Relaxed point defects in Cu2ZnGeTeSe3 (P1)

Each is one defect in a periodic cell, named by the atoms that it adds and removes. Nearby atoms may have rearranged, and its site needn't be the most stable one. Unless it was free, the lattice is the bulk crystal's, which may come from another functional.

One Se vacancy (Cu12Ge6Se17Te6Zn6, charge -2), loosely relaxed in r2SCAN+rVV10:
47
Lattice="-8.5076 -2.8026 5.6284 -8.5236 2.8186 -5.6363 2.762 -8.5552 -5.6468" pbc="T T T"
Te -5.656 -5.71 -7.067
Se -8.569 -2.855 -7.148
Cu -9.782 -7.169 -5.663
Cu -4.25 -7.223 -5.566
Zn -7.25 -4.226 -5.589
Cu -9.864 -1.505 -5.632
Se -11.317 -8.513 -4.36
Se -14.247 -5.663 -4.364
Se -5.795 -8.538 -4.268
Se -0.038 -8.514 -4.348
Se -8.601 -5.691 -4.259
Se -2.925 -5.708 -4.273
Se -5.603 -2.857 -4.349
Se -11.365 -2.78 -4.289
Se -8.526 -0.001 -4.326
Cu -12.953 -7.256 -3.24
Cu -1.397 -7.056 -2.965
Cu -7.047 -1.44 -3.016
Cu -7.183 -7.094 -2.898
Ge -4.376 -4.369 -2.896
Cu -12.762 -1.381 -2.913
Ge -4.258 1.336 -2.886
Ge -9.966 1.384 -2.93
Ge -10.462 -4.627 -2.701
Te -8.576 -2.969 -1.595
Se -5.809 -5.671 -1.482
Te -2.816 -2.853 -1.457
Se -11.346 -0.005 -1.524
Se -5.782 -0.016 -1.493
Te -2.814 -8.537 -1.432
Te -13.967 -3.032 -1.357
Te -8.777 -8.323 -1.331
Cu -12.265 -4.739 -0.198
Cu -7.143 -9.889 -0.096
Zn -10.624 -6.503 -0.094
Zn -15.581 -1.354 -0.058
Zn -9.939 -1.447 -0.056
Zn -4.305 -6.903 -0.021
Cu -7.112 -4.278 0.011
Zn -4.382 -1.359 -0.01
Se -8.511 -5.717 1.32
Se -11.387 -2.948 1.254
Se -5.754 -2.855 1.388
Ge -7.132 -7.101 2.714
Cu -9.858 -4.195 2.652
Ge -7.158 -1.415 2.735
Se -8.556 -2.799 4.152

One Se vacancy (Cu12Ge6Se17Te6Zn6, charge -1, atomic moments summing to 0.7 μB), relaxed in r2SCAN+rVV10:
47
Lattice="-8.5076 -2.8026 5.6284 -8.5236 2.8186 -5.6363 2.762 -8.5552 -5.6468" pbc="T T T"
Se -8.589 -2.871 -7.141
Te -5.701 -5.709 -7.041
Cu -9.815 -7.169 -5.642
Cu -4.24 -7.218 -5.597
Cu -9.869 -1.526 -5.616
Zn -7.278 -4.207 -5.544
Se -11.342 -8.527 -4.352
Se -14.261 -5.673 -4.359
Se -5.554 -2.847 -4.384
Se -5.767 -8.517 -4.273
Se -0.041 -8.521 -4.343
Se -2.916 -5.691 -4.305
Se -11.359 -2.814 -4.262
Se -8.54 -0.013 -4.312
Se -8.668 -5.676 -4.213
Cu -12.99 -7.281 -3.223
Cu -1.408 -7.055 -2.978
Cu -7.015 -1.437 -3.037
Cu -7.19 -7.08 -2.922
Ge -4.36 -4.364 -2.901
Cu -12.753 -1.383 -2.929
Ge -4.276 1.336 -2.9
Ge -9.983 1.379 -2.924
Ge -10.41 -4.549 -2.628
Te -8.532 -2.926 -1.57
Se -5.799 -5.672 -1.499
Se -11.364 0.005 -1.509
Se -5.757 -0.017 -1.51
Te -2.819 -8.526 -1.435
Te -8.742 -8.365 -1.361
Te -13.995 -3.021 -1.389
Te -2.805 -2.866 -1.444
Cu -12.258 -4.72 -0.275
Cu -7.129 -9.918 -0.081
Zn -10.574 -6.557 -0.12
Zn -15.609 -1.373 -0.057
Zn -4.318 -6.921 -0.016
Cu -7.091 -4.29 0.007
Zn -9.934 -1.403 -0.048
Zn -4.37 -1.365 -0.004
Se -8.513 -5.703 1.307
Se -11.38 -2.912 1.267
Se -5.749 -2.855 1.383
Ge -7.157 -7.127 2.714
Cu -9.861 -4.198 2.657
Ge -7.153 -1.419 2.738
Se -8.555 -2.804 4.146

One Te vacancy (Cu12Ge6Se18Te5Zn6, charge -2), loosely relaxed in r2SCAN+rVV10:
47
Lattice="-8.5076 -2.8026 5.6284 -8.5236 2.8186 -5.6363 2.762 -8.5552 -5.6468" pbc="T T T"
Ge -6.994 -6.929 -8.29
Se -8.607 -2.904 -7.164
Cu -9.848 -7.287 -5.753
Cu 1.321 -7.199 -5.629
Zn -1.641 -4.171 -5.632
Cu -9.903 -1.561 -5.634
Zn -7.272 1.429 -5.603
Zn -7.243 -4.012 -5.532
Cu -4.289 -1.375 -5.514
Cu -4.013 -7.433 -5.374
Se -7.946 -6.104 -4.897
Se -5.743 -8.621 -4.328
Se -0.075 -8.573 -4.282
Se -11.426 -8.478 -4.349
Se -14.334 -5.719 -4.301
Se -11.404 -2.888 -4.328
Se -8.654 -0.009 -4.281
Se -2.958 -5.702 -4.24
Se -5.712 -2.766 -4.211
Ge -10.091 -4.776 -3.181
Cu -12.565 -6.796 -3.145
Cu -12.748 -1.404 -3.068
Cu -7.019 -7.07 -2.961
Cu -1.445 -7.117 -2.963
Ge -4.397 -4.308 -2.871
Ge 1.316 -4.293 -2.89
Cu -7.266 -1.411 -2.92
Ge -4.363 1.428 -2.886
Se -11.374 -0.043 -1.694
Te -8.671 -3.027 -1.564
Te -2.853 -8.599 -1.451
Te -8.554 -8.434 -1.459
Se -5.789 -5.694 -1.487
Te -14.175 -2.785 -1.461
Se -5.844 0.035 -1.544
Te -2.833 -2.834 -1.422
Se -11.666 -5.685 -1.294
Zn -10.057 -1.359 -0.173
Cu -7.12 -4.304 -0.053
Zn -4.36 -7.025 -0.023
Zn -4.399 -1.28 0.004
Se -8.546 -5.644 1.343
Se -5.74 -2.895 1.286
Se -11.414 -2.751 1.386
Cu -9.918 -4.161 2.703
Ge -7.144 -1.522 2.69
Se -8.595 -2.782 4.161

One Cu vacancy (Cu11Ge6Se18Te6Zn6, charge -1), loosely relaxed in r2SCAN+rVV10:
47
Lattice="-8.5076 -2.8026 5.6284 -8.5236 2.8186 -5.6363 2.762 -8.5552 -5.6468" pbc="T T T"
Se -8.613 -2.885 -7.151
Te -5.677 -5.722 -7.129
Zn -1.567 -4.244 -5.656
Cu -4.253 -7.205 -5.648
Cu 1.427 -7.213 -5.638
Zn -7.247 -4.259 -5.635
Cu -9.887 -1.538 -5.639
Se -11.31 -8.5 -4.398
Se -8.723 -5.727 -4.384
Se -5.75 -8.513 -4.313
Se -0.049 -8.549 -4.3
Se -2.931 -5.756 -4.268
Se -14.279 -5.709 -4.318
Se -5.693 -2.864 -4.324
Se -11.385 -2.832 -4.296
Se -8.566 -0.032 -4.319
Cu -12.719 -7.103 -3.029
Cu -7.177 -7.004 -3.023
Cu -7.068 -1.382 -2.972
Cu -1.473 -7.148 -2.885
Ge -10.012 -4.32 -2.949
Ge -4.369 -4.338 -2.923
Ge 1.321 -4.344 -2.925
Cu -12.698 -1.32 -2.918
Ge -10.002 1.322 -2.907
Ge -4.366 1.377 -2.942
Te -8.533 -8.544 -1.479
Se -11.44 -5.679 -1.534
Se -5.781 -5.699 -1.522
Te -2.814 -2.869 -1.457
Te -14.178 -2.839 -1.466
Te -8.501 -2.843 -1.45
Se -5.737 -0.007 -1.508
Se -11.442 0.116 -1.468
Te -2.788 -8.703 -1.345
Zn -4.328 -7.06 -0.08
Zn -10.075 -1.296 -0.057
Cu -12.718 -4.323 -0.024
Cu -7.042 -4.333 -0.004
Zn -4.351 -1.352 -0.002
Zn -15.681 -1.285 0.011
Se -8.534 -5.671 1.317
Se -11.419 -2.832 1.328
Se -5.746 -2.84 1.353
Cu -9.906 -4.182 2.657
Ge -7.16 -1.408 2.739
Se -8.572 -2.809 4.114

One Zn vacancy (Cu12Ge6Se18Te6Zn5, charge -2), loosely relaxed in r2SCAN+rVV10:
47
Lattice="-8.5076 -2.8026 5.6284 -8.5236 2.8186 -5.6363 2.762 -8.5552 -5.6468" pbc="T T T"
Te -5.684 -5.712 -7.106
Se -8.664 -2.861 -7.123
Cu -9.947 -7.13 -5.746
Zn -7.261 -4.213 -5.66
Zn -1.56 -4.224 -5.662
Cu -4.251 -7.203 -5.619
Cu 1.457 -7.203 -5.559
Cu -9.956 -1.541 -5.555
Se -11.409 -8.506 -4.353
Se -14.26 -5.59 -4.411
Se -11.416 -3.023 -4.422
Se -5.712 -8.558 -4.282
Se -0.101 -8.52 -4.278
Se -8.588 -5.744 -4.285
Se -2.947 -5.704 -4.279
Se -5.708 -2.825 -4.34
Se -8.6 -0.018 -4.297
Cu -12.86 -6.991 -3.051
Cu -12.666 -1.469 -3.053
Ge 1.321 -4.424 -2.961
Ge -10.042 -4.275 -2.977
Cu -7.084 -1.383 -2.96
Cu -1.52 -7.146 -2.851
Cu -7.034 -6.99 -2.901
Ge -4.441 -4.344 -2.893
Ge -10.025 1.374 -2.909
Se -11.432 -5.681 -1.554
Te -8.503 -8.551 -1.464
Te -14.192 -2.866 -1.505
Te -2.818 -2.867 -1.475
Se -11.421 -0.025 -1.526
Se -5.742 0.003 -1.505
Se -5.602 -5.765 -1.443
Te -8.459 -2.9 -1.436
Te -3.05 -8.44 -1.286
Cu -6.976 -4.435 -0.062
Cu -12.712 -4.321 -0.051
Zn -15.708 -1.334 -0.055
Zn -4.349 -1.372 -0.013
Zn -9.987 -1.342 -0.023
Se -8.522 -5.678 1.321
Se -5.721 -2.889 1.326
Se -11.418 -2.834 1.319
Cu -9.893 -4.191 2.657
Ge -12.848 -1.422 2.703
Ge -7.064 -1.441 2.773
Se -8.581 -2.798 4.115

One Ge vacancy (Cu12Ge5Se18Te6Zn6, charge -4), relaxed in r2SCAN+rVV10:
47
Lattice="-8.5076 -2.8026 5.6284 -8.5236 2.8186 -5.6363 2.762 -8.5552 -5.6468" pbc="T T T"
Te -5.642 -5.684 -7.179
Se -8.611 -2.887 -7.081
Cu -4.27 -7.188 -5.657
Zn -1.708 -4.177 -5.71
Cu -4.194 -1.637 -5.66
Cu -9.768 -7.199 -5.581
Zn -7.267 -4.4 -5.578
Cu -10.007 -1.565 -5.587
Zn -7.179 1.443 -5.641
Se -11.378 -8.524 -4.328
Se -5.751 -8.527 -4.318
Se -0.055 -8.545 -4.3
Se -14.273 -5.672 -4.325
Se -5.737 -2.855 -4.305
Se -8.592 -0.054 -4.299
Se -2.937 -5.759 -4.248
Se -8.671 -5.662 -4.21
Se -11.348 -2.902 -4.204
Cu -7.146 -7.03 -3.058
Cu -12.727 -1.404 -3.032
Cu -1.428 -7.102 -2.882
Cu -12.683 -6.938 -2.935
Ge -4.403 -4.318 -2.925
Ge 1.272 -4.347 -2.923
Ge -10.004 1.32 -2.873
Ge -4.304 1.354 -2.907
Cu -7.15 -1.475 -2.849
Se -11.345 -5.588 -1.556
Te -8.684 -3.041 -1.63
Se -5.796 -5.681 -1.53
Te -14.17 -2.88 -1.465
Te -2.796 -2.842 -1.492
Se -11.425 -0.045 -1.509
Se -5.765 -0.022 -1.513
Te -2.845 -8.576 -1.35
Te -8.523 -8.519 -1.446
Cu -7.102 -4.217 -0.095
Zn -9.875 -1.439 -0.133
Cu -7.063 -10.006 -0.008
Zn -4.317 -6.831 0.04
Zn -4.359 -1.361 -0.021
Se -8.52 -5.664 1.263
Se -11.433 -2.827 1.283
Se -5.743 -2.849 1.347
Cu -9.895 -4.163 2.607
Ge -7.127 -1.395 2.706
Se -8.545 -2.807 4.103

One Ge vacancy (Cu12Ge5Se18Te6Zn6, charge -2), loosely relaxed in r2SCAN+rVV10:
47
Lattice="-8.5076 -2.8026 5.6284 -8.5236 2.8186 -5.6363 2.762 -8.5552 -5.6468" pbc="T T T"
Te -5.657 -5.684 -7.142
Se -8.605 -2.875 -7.111
Cu -4.265 -7.203 -5.666
Zn -1.75 -4.137 -5.7
Cu -4.174 -1.668 -5.69
Cu -9.817 -7.219 -5.608
Zn -7.294 -4.356 -5.574
Cu -9.99 -1.568 -5.634
Zn -7.19 1.442 -5.613
Se -11.389 -8.529 -4.308
Se -5.731 -8.513 -4.295
Se -0.057 -8.539 -4.3
Se -14.276 -5.68 -4.326
Se -2.945 -5.747 -4.263
Se -5.719 -2.861 -4.312
Se -8.598 -0.06 -4.292
Se -8.645 -5.74 -4.244
Se -11.351 -2.828 -4.219
Cu -7.137 -7.06 -3.008
Cu -12.751 -1.371 -2.994
Cu -1.431 -7.086 -2.909
Cu -12.701 -6.964 -2.92
Ge -4.391 -4.323 -2.915
Ge 1.288 -4.331 -2.936
Cu -7.141 -1.47 -2.883
Ge -10.004 1.339 -2.875
Ge -4.302 1.344 -2.897
Se -11.328 -5.569 -1.636
Te -8.654 -3.018 -1.646
Se -5.794 -5.683 -1.515
Te -14.15 -2.882 -1.453
Te -2.798 -2.833 -1.486
Se -11.396 -0.063 -1.483
Se -5.766 -0.028 -1.518
Te -2.835 -8.563 -1.375
Te -8.549 -8.505 -1.426
Cu -7.097 -4.232 -0.102
Zn -9.836 -1.45 -0.083
Cu -7.073 -10.007 -0.013
Zn -4.361 -1.356 -0.012
Zn -4.306 -6.866 0.066
Se -8.528 -5.652 1.258
Se -5.755 -2.855 1.338
Se -11.43 -2.832 1.275
Cu -9.903 -4.171 2.6
Ge -7.139 -1.416 2.739
Se -8.563 -2.821 4.116

One Ge vacancy (Cu12Ge5Se18Te6Zn6, charge -3, atomic moments summing to 0.8 μB), loosely relaxed in r2SCAN+rVV10:
47
Lattice="-8.5076 -2.8026 5.6284 -8.5236 2.8186 -5.6363 2.762 -8.5552 -5.6468" pbc="T T T"
Te -5.654 -5.683 -7.158
Se -8.608 -2.879 -7.095
Cu -4.268 -7.195 -5.662
Zn -1.728 -4.164 -5.698
Cu -4.187 -1.651 -5.671
Cu -9.802 -7.21 -5.603
Zn -7.28 -4.37 -5.578
Cu -9.998 -1.564 -5.609
Zn -7.186 1.445 -5.626
Se -11.385 -8.527 -4.315
Se -5.742 -8.523 -4.311
Se -0.056 -8.542 -4.3
Se -2.943 -5.758 -4.252
Se -14.273 -5.677 -4.323
Se -5.726 -2.86 -4.304
Se -8.595 -0.055 -4.294
Se -8.653 -5.712 -4.238
Se -11.353 -2.864 -4.214
Cu -7.139 -7.051 -3.03
Cu -12.741 -1.383 -3.009
Cu -1.426 -7.094 -2.895
Cu -12.695 -6.95 -2.925
Ge -4.391 -4.319 -2.917
Ge 1.279 -4.339 -2.931
Cu -7.137 -1.469 -2.862
Ge -10.001 1.334 -2.876
Ge -4.302 1.348 -2.905
Se -11.337 -5.585 -1.586
Te -8.664 -3.028 -1.638
Se -5.794 -5.681 -1.523
Te -14.162 -2.882 -1.456
Te -2.797 -2.836 -1.488
Se -11.408 -0.05 -1.498
Se -5.762 -0.021 -1.516
Te -2.846 -8.567 -1.368
Te -8.539 -8.515 -1.435
Cu -7.1 -4.225 -0.097
Zn -9.858 -1.447 -0.114
Cu -7.066 -10.007 -0.009
Zn -4.357 -1.355 -0.021
Zn -4.315 -6.848 0.051
Se -8.525 -5.66 1.262
Se -11.43 -2.829 1.278
Se -5.747 -2.85 1.336
Cu -9.9 -4.167 2.604
Ge -7.134 -1.408 2.718
Se -8.554 -2.814 4.109

One Ge vacancy (Cu12Ge5Se18Te6Zn6, charge -1, atomic moments summing to 0.8 μB), relaxed in r2SCAN+rVV10:
47
Lattice="-8.5076 -2.8026 5.6284 -8.5236 2.8186 -5.6363 2.762 -8.5552 -5.6468" pbc="T T T"
Te -5.646 -5.669 -7.12
Se -8.616 -2.865 -7.12
Cu -4.268 -7.214 -5.663
Zn -1.71 -4.142 -5.698
Cu -4.192 -1.641 -5.687
Cu -9.828 -7.201 -5.597
Zn -7.288 -4.316 -5.586
Cu -9.99 -1.562 -5.636
Zn -7.201 1.449 -5.616
Se -11.393 -8.529 -4.311
Se -5.745 -8.529 -4.32
Se -0.058 -8.534 -4.3
Se -14.271 -5.675 -4.326
Se -8.614 -5.73 -4.257
Se -2.936 -5.747 -4.281
Se -5.706 -2.858 -4.311
Se -8.603 -0.056 -4.29
Se -11.341 -2.816 -4.211
Cu -7.139 -7.076 -3.014
Cu -12.749 -1.365 -2.998
Cu -1.436 -7.086 -2.914
Cu -12.694 -6.956 -2.925
Ge -4.377 -4.335 -2.92
Ge 1.296 -4.331 -2.928
Cu -7.159 -1.486 -2.886
Ge -4.319 1.329 -2.908
Ge -9.993 1.361 -2.886
Se -11.346 -5.561 -1.603
Te -8.65 -3.05 -1.607
Se -5.78 -5.703 -1.527
Te -14.159 -2.862 -1.453
Te -2.8 -2.841 -1.489
Se -11.403 -0.022 -1.497
Se -5.768 -0.043 -1.508
Te -2.844 -8.564 -1.387
Te -8.55 -8.529 -1.437
Cu -7.074 -4.274 -0.094
Zn -9.895 -1.435 -0.1
Cu -7.067 -10.007 -0.004
Zn -4.352 -1.368 -0.001
Zn -4.292 -6.869 0.074
Se -8.526 -5.657 1.274
Se -5.761 -2.866 1.329
Se -11.428 -2.84 1.289
Cu -9.899 -4.178 2.608
Ge -7.146 -1.424 2.734
Se -8.57 -2.817 4.117

One interstitial Se atom (Cu12Ge6Se19Te6Zn6, charge -2), loosely relaxed in r2SCAN+rVV10:
49
Lattice="-8.5076 -2.8026 5.6284 -8.5236 2.8186 -5.6363 2.762 -8.5552 -5.6468" pbc="T T T"
Se -8.559 -3.024 -7.2
Se -7.531 -7.147 -6.912
Te -5.484 -5.489 -6.935
Cu -9.677 -1.605 -5.712
Cu -9.957 -7.184 -5.546
Cu -4.18 -7.092 -5.487
Zn -7.136 -4.129 -5.546
Se -0.063 -8.447 -4.515
Se -14.3 -5.657 -4.39
Se -11.277 -2.871 -4.402
Se -8.463 -0.024 -4.422
Se -5.748 -8.519 -4.316
Se -11.518 -8.459 -4.197
Se -2.838 -5.665 -4.171
Se -8.65 -5.614 -4.228
Se -5.717 -2.696 -4.181
Ge -10.733 0.679 -3.512
Cu -12.424 -1.068 -3.3
Cu -1.363 -7.186 -3.005
Cu -7.103 -6.998 -2.99
Cu -12.835 -6.879 -2.999
Ge 1.314 -4.351 -2.878
Ge -4.352 -4.257 -2.909
Cu -7.148 -1.278 -2.9
Ge -4.389 1.392 -2.878
Ge -10.048 -4.248 -2.848
Te -14.074 -2.762 -1.645
Te -2.812 -8.574 -1.475
Te -8.552 -8.459 -1.505
Se -11.482 -5.596 -1.461
Se -5.767 -5.648 -1.52
Se -5.843 0.105 -1.473
Te -8.53 -2.765 -1.393
Te -2.808 -2.927 -1.346
Se -12.044 -0.689 -0.984
Cu -7.043 -9.941 -0.144
Zn -4.349 -7.011 -0.074
Zn -15.584 -1.333 -0.069
Zn -4.387 -1.219 -0.122
Zn -10.081 -6.984 -0.016
Cu -7.076 -4.316 -0.022
Cu -12.789 -4.224 0.019
Zn -10.131 -1.476 0.18
Se -8.533 -5.658 1.331
Se -5.751 -2.778 1.251
Se -11.452 -2.987 1.595
Ge -7.152 -1.424 2.692
Cu -9.832 -4.299 2.819
Se -8.508 -2.797 4.12

One interstitial Se atom (Cu12Ge6Se19Te6Zn6, charge -1, atomic moments summing to 0.8 μB), loosely relaxed in r2SCAN+rVV10:
49
Lattice="-8.5076 -2.8026 5.6284 -8.5236 2.8186 -5.6363 2.762 -8.5552 -5.6468" pbc="T T T"
Se -8.567 -2.988 -7.194
Te -5.5 -5.468 -6.972
Se -7.435 -7.24 -6.903
Cu -9.709 -1.584 -5.695
Cu -9.893 -7.172 -5.581
Cu -4.209 -7.074 -5.503
Zn -7.15 -4.103 -5.546
Se -0.074 -8.458 -4.498
Se -14.3 -5.671 -4.395
Se -11.284 -2.865 -4.39
Se -8.485 0.003 -4.412
Se -5.728 -8.532 -4.293
Se -11.479 -8.452 -4.231
Se -2.854 -5.654 -4.187
Se -8.624 -5.617 -4.23
Se -5.716 -2.698 -4.185
Ge -10.746 0.677 -3.514
Cu -12.457 -1.072 -3.255
Cu -1.366 -7.153 -3.007
Cu -7.09 -7.014 -2.979
Cu -12.801 -6.887 -3.023
Ge 1.311 -4.357 -2.903
Ge -10.052 -4.254 -2.854
Ge -4.354 -4.254 -2.903
Cu -7.177 -1.286 -2.898
Ge -4.367 1.384 -2.876
Te -14.094 -2.786 -1.658
Te -2.806 -8.556 -1.479
Te -8.546 -8.463 -1.495
Se -11.479 -5.602 -1.467
Se -5.768 -5.644 -1.522
Se -5.871 0.129 -1.493
Te -8.545 -2.767 -1.383
Te -2.822 -2.909 -1.342
Se -12.033 -0.682 -0.947
Cu -7.055 -9.959 -0.136
Zn -4.358 -7.005 -0.067
Zn -15.586 -1.329 -0.086
Zn -4.413 -1.196 -0.135
Zn -10.079 -6.981 -0.019
Cu -7.074 -4.316 -0.025
Cu -12.795 -4.231 0.008
Zn -10.114 -1.497 0.241
Se -5.751 -2.774 1.24
Se -8.526 -5.659 1.327
Se -11.459 -3.018 1.599
Ge -7.137 -1.438 2.709
Cu -9.826 -4.309 2.817
Se -8.516 -2.798 4.118

One interstitial Te atom (Cu12Ge6Se18Te7Zn6, charge -2), loosely relaxed in r2SCAN+rVV10:
49
Lattice="-8.5076 -2.8026 5.6284 -8.5236 2.8186 -5.6363 2.762 -8.5552 -5.6468" pbc="T T T"
Cu -3.77 -4.859 -8.445
Se -8.66 -2.782 -7.163
Te -5.704 -5.745 -7.103
Te -1.932 -6.917 -6.998
Cu -9.869 -7.057 -5.865
Zn -7.236 -4.142 -5.733
Cu -9.972 -1.444 -5.665
Cu -4.492 -7.167 -5.388
Se -11.368 -8.533 -4.757
Se -8.636 -5.635 -4.413
Se -5.633 -2.874 -4.384
Se -8.609 0.056 -4.389
Se -0.103 -8.472 -4.333
Se -11.404 -2.833 -4.344
Se -3.024 -5.597 -4.214
Se -5.981 -8.516 -4.142
Se -14.082 -5.753 -4.01
Ge -4.992 0.6 -3.716
Cu -6.763 -1.049 -3.269
Cu -1.451 -6.964 -2.993
Cu -7.176 -6.787 -2.99
Ge -10.021 1.419 -2.975
Ge -10.05 -4.298 -2.904
Cu -12.703 -1.48 -2.863
Ge -4.389 -4.226 -2.811
Te -8.366 -2.722 -1.69
Se -11.379 -5.856 -1.607
Se -11.373 0.029 -1.573
Te -2.918 -8.425 -1.531
Se -5.796 -5.577 -1.422
Te -14.203 -2.917 -1.421
Te -2.895 -2.694 -1.382
Te -8.167 -8.122 -1.156
Se -6.413 -0.575 -0.96
Cu -12.61 -4.471 -0.177
Zn -15.831 -1.256 -0.23
Zn -9.923 -1.334 -0.15
Cu -7.142 -4.191 0.008
Zn -4.463 -7.057 0.053
Zn -9.997 -6.84 0.145
Cu -6.954 -9.852 0.234
Zn -4.511 -1.415 0.188
Se -11.26 -2.934 1.056
Se -8.557 -5.437 1.492
Se -5.799 -2.957 1.577
Ge -7.184 -7.1 2.659
Cu -10.024 -4.023 2.739
Ge -7.247 -1.402 2.747
Se -8.73 -2.647 4.151

One interstitial Te atom (Cu12Ge6Se18Te7Zn6, charge -1, atomic moments summing to 0.8 μB), loosely relaxed in r2SCAN+rVV10:
49
Lattice="-8.5076 -2.8026 5.6284 -8.5236 2.8186 -5.6363 2.762 -8.5552 -5.6468" pbc="T T T"
Cu -3.765 -4.838 -8.435
Se -8.67 -2.773 -7.162
Te -5.705 -5.717 -7.113
Te -1.817 -7.056 -6.964
Cu -9.877 -7.074 -5.854
Zn -7.247 -4.127 -5.732
Cu -9.972 -1.441 -5.658
Cu -4.399 -7.133 -5.459
Se -11.358 -8.543 -4.72
Se -8.625 -5.652 -4.425
Se -5.637 -2.869 -4.38
Se -8.608 0.058 -4.391
Se -0.083 -8.488 -4.314
Se -11.392 -2.835 -4.336
Se -5.911 -8.48 -4.192
Se -2.987 -5.59 -4.206
Se -14.141 -5.697 -4.046
Ge -5.02 0.584 -3.716
Cu -6.799 -1.066 -3.232
Cu -1.433 -6.99 -2.979
Cu -7.119 -6.799 -3.025
Ge -10.007 1.412 -2.961
Ge -10.054 -4.329 -2.941
Cu -12.698 -1.493 -2.853
Ge -4.386 -4.221 -2.821
Te -8.411 -2.768 -1.699
Se -11.396 -5.828 -1.604
Se -11.375 0.03 -1.573
Te -2.917 -8.426 -1.508
Se -5.793 -5.565 -1.434
Te -14.224 -2.895 -1.408
Te -2.906 -2.698 -1.373
Te -8.191 -8.109 -1.227
Se -6.424 -0.595 -0.923
Cu -12.626 -4.445 -0.157
Zn -9.925 -1.321 -0.151
Zn -15.852 -1.216 -0.214
Zn -4.47 -7.025 0.047
Cu -7.151 -4.204 0.006
Zn -10.017 -6.834 0.129
Cu -6.989 -9.832 0.198
Zn -4.502 -1.438 0.236
Se -11.28 -2.902 1.077
Se -8.564 -5.452 1.479
Se -5.807 -2.987 1.59
Ge -7.204 -7.081 2.679
Cu -10.044 -4.044 2.738
Ge -7.23 -1.407 2.754
Se -8.753 -2.629 4.135

One interstitial Zn atom (Cu12Ge6Se18Te6Zn7, charge +2), loosely relaxed in r2SCAN+rVV10:
49
Lattice="-8.5076 -2.8026 5.6284 -8.5236 2.8186 -5.6363 2.762 -8.5552 -5.6468" pbc="T T T"
Se -8.49 -2.898 -7.174
Te -5.703 -5.851 -7.051
Zn -5.73 -2.941 -7.085
Cu -9.989 -7.267 -5.681
Zn -1.573 -4.304 -5.689
Cu -9.811 -1.584 -5.694
Zn -7.261 1.476 -5.65
Cu -4.179 -7.303 -5.592
Cu 1.453 -7.238 -5.648
Cu -4.3 -1.529 -5.639
Zn -7.278 -4.447 -5.473
Se -11.364 -2.837 -4.371
Se -5.757 -8.562 -4.328
Se -11.478 -8.531 -4.318
Se -0.05 -8.548 -4.346
Se -2.904 -5.775 -4.291
Se -14.365 -5.644 -4.32
Se -5.738 -2.924 -4.265
Se -8.595 -0.057 -4.322
Se -8.728 -5.837 -4.243
Cu -7.093 -7.091 -2.963
Cu -1.364 -7.09 -2.953
Ge -10.058 -4.276 -2.959
Cu -12.707 -1.375 -3.023
Cu -7.097 -1.35 -2.979
Ge -10.06 1.321 -2.968
Cu -12.821 -7.099 -2.93
Ge -4.306 -4.392 -2.896
Ge -4.387 1.35 -2.91
Te -8.529 -8.584 -1.491
Te -2.845 -8.559 -1.486
Se -11.433 -5.671 -1.52
Se -5.781 -5.701 -1.529
Te -8.494 -2.851 -1.492
Te -2.761 -2.899 -1.472
Te -14.217 -2.82 -1.548
Se -5.732 -0.058 -1.511
Se -11.433 -0.014 -1.518
Zn -4.365 -7.035 -0.064
Cu -7.025 -4.307 -0.057
Zn -10.046 -1.364 -0.044
Zn -4.325 -1.402 -0.03
Se -8.658 -5.532 1.166
Se -5.736 -2.867 1.321
Se -11.502 -2.826 1.292
Ge -7.357 -6.961 2.547
Cu -9.972 -4.138 2.626
Ge -7.16 -1.46 2.69
Se -8.584 -2.817 4.076

One interstitial Zn atom (Cu12Ge6Se18Te6Zn7, charge +1, atomic moments summing to 0.7 μB), relaxed in r2SCAN+rVV10:
49
Lattice="-8.5076 -2.8026 5.6284 -8.5236 2.8186 -5.6363 2.762 -8.5552 -5.6468" pbc="T T T"
Zn -5.873 -2.881 -7.167
Te -5.684 -5.844 -7.015
Se -8.473 -3.024 -7.016
Cu -9.996 -7.273 -5.663
Cu -4.349 -1.529 -5.681
Zn -7.23 1.471 -5.678
Cu -4.143 -7.289 -5.572
Cu 1.485 -7.264 -5.639
Cu -9.787 -1.599 -5.642
Zn -7.311 -4.506 -5.411
Se -11.358 -2.857 -4.355
Se -5.735 -8.57 -4.323
Se -0.018 -8.563 -4.329
Se -11.5 -8.523 -4.301
Se -2.848 -5.762 -4.273
Se -14.336 -5.666 -4.343
Se -5.715 -2.958 -4.273
Se -8.575 -0.037 -4.321
Se -8.727 -5.915 -4.157
Cu -12.7 -1.384 -3.017
Cu -7.035 -1.329 -3.02
Cu -7.057 -7.154 -2.893
Cu -12.887 -7.076 -2.948
Cu -1.31 -7.098 -2.928
Ge -4.277 -4.386 -2.895
Ge -10.058 -4.3 -2.941
Ge -10.03 1.315 -2.93
Ge -4.385 1.373 -2.916
Te -14.267 -2.828 -1.608
Te -8.49 -2.783 -1.552
Te -2.827 -8.569 -1.502
Se -11.489 -5.666 -1.547
Se -5.744 -5.705 -1.517
Te -2.715 -2.915 -1.46
Se -5.708 -0.056 -1.505
Se -11.431 -0.025 -1.503
Te -8.54 -8.601 -1.43
Zn -10.097 -7.032 -0.077
Cu -7.002 -4.242 -0.142
Zn -4.342 -7.068 -0.05
Zn -10.047 -1.379 -0.019
Zn -4.286 -1.403 -0.037
Se -8.761 -5.332 1.016
Se -5.711 -2.864 1.303
Se -11.54 -2.826 1.281
Ge -7.55 -6.945 2.443
Cu -10.014 -4.103 2.624
Ge -7.141 -1.476 2.691
Se -8.581 -2.826 4.06
